Relaxed point defects in Ga2Ti5N3 (R-3m)

Each is one defect in a periodic cell, named by the atoms that it adds and removes. Nearby atoms may have rearranged, and its site needn't be the most stable one. Unless it was free, the lattice is the bulk crystal's, which may come from another functional.

One interstitial Br atom (BrGa18N27Ti45), relaxed in r2SCAN with the lattice free:
91
Lattice="4.5193 -0.8677 -15.7145 -0.0013 -8.6987 -15.7137 -0.0014 -1.7361 -31.4294" pbc="T T T"
Ti 3.078 -10.428 -56.155
Ga 3.075 -9.999 -51.685
Ti 3.071 -8.66 -49.472
N 1.576 -9.572 -48.386
N 3.078 -6.94 -48.325
Ti 1.566 -7.821 -47.126
Ti 3.082 -5.193 -47.114
N 3.08 -8.693 -45.891
Ti 1.578 -9.56 -44.778
Ti 3.084 -6.948 -44.762
Ga 1.588 -7.833 -42.616
Ga 3.082 -5.203 -42.616
Ti 3.094 -6.959 -40.453
Ti 0.073 -6.947 -40.489
Ti 1.578 -4.317 -40.463
Ti 1.582 -9.559 -40.44
N 1.588 -6.072 -39.357
N 0.069 -8.674 -39.321
N 3.086 -8.698 -39.277
N 3.081 -3.458 -39.325
Ti 1.578 -7.785 -38.167
Ti 3.061 -5.205 -38.172
Ti 1.622 -2.626 -38.09
Ga 1.501 -9.229 -35.969
Ga 0.049 -7.069 -35.963
Ga 3.127 -6.853 -35.967
Ga 1.353 -4.876 -35.969
Ga 3.339 -3.69 -35.972
Ti 1.596 -2.612 -33.891
Ti 1.585 -7.799 -33.777
Ti 3.073 -5.2 -33.773
Ti 0.07 -5.225 -33.71
N 3.083 -8.703 -32.679
N 0.07 -3.463 -32.668
N 0.07 -8.681 -32.648
N 1.59 -6.071 -32.622
N 3.079 -3.46 -32.644
Ti 1.58 -9.566 -31.439
Ti 0.073 -6.949 -31.386
Ti 3.093 -6.95 -31.422
Ti 1.582 -4.327 -31.408
Ti 0.071 -1.74 -31.45
Ti 3.081 -1.737 -31.435
N 1.583 -7.824 -30.179
N 0.073 -5.204 -30.173
N 3.085 -5.21 -30.181
N 1.575 -2.596 -30.193
Ti 0.071 -8.691 -29.06
Ti 3.082 -8.691 -29.065
Ti 0.071 -3.469 -29.053
Ti 3.08 -3.469 -29.06
Ti 1.577 -6.081 -29.047
Ga 0.07 -6.975 -26.897
Ga 3.075 -6.967 -26.903
Ga 1.576 -4.337 -26.903
Ga 0.071 -1.722 -26.901
Ga 3.085 -1.715 -26.898
Ti 3.083 -3.446 -24.756
Ti 0.069 -8.692 -24.699
Ti 1.565 -6.093 -24.748
Ti 0.069 -3.465 -24.742
N 3.079 -5.205 -23.657
N 1.571 -7.831 -23.571
N 0.07 -5.215 -23.593
N 1.578 -2.588 -23.611
Ti 3.076 -6.908 -22.468
Ti 1.611 -4.344 -22.487
Ti 0.07 -6.926 -22.409
Ti 3.035 -1.765 -22.378
Ti 0.068 -1.712 -22.414
Br 0.048 -8.816 -20.284
Ga 1.494 -5.925 -20.252
Ga 3.3 -3.918 -20.251
Ga 1.133 -3.006 -20.256
Ti 3.067 -1.751 -18.173
Ti 0.071 -6.964 -18.127
Ti 0.067 -1.723 -18.114
Ti 1.599 -4.337 -18.023
N 0.071 -5.218 -16.951
N 1.581 -2.59 -16.93
Ti 0.07 -3.471 -15.676
N 0.07 -6.963 -14.472
N 1.576 -4.342 -14.462
N 0.071 -1.733 -14.474
N 3.087 -1.727 -14.476
Ti 0.071 -5.219 -13.336
Ti 1.582 -2.601 -13.345
Ga 0.072 -3.456 -11.197
Ga 1.579 -0.851 -11.182
N 0.071 -1.724 -7.856
Ti 0.067 -3.503 -6.803
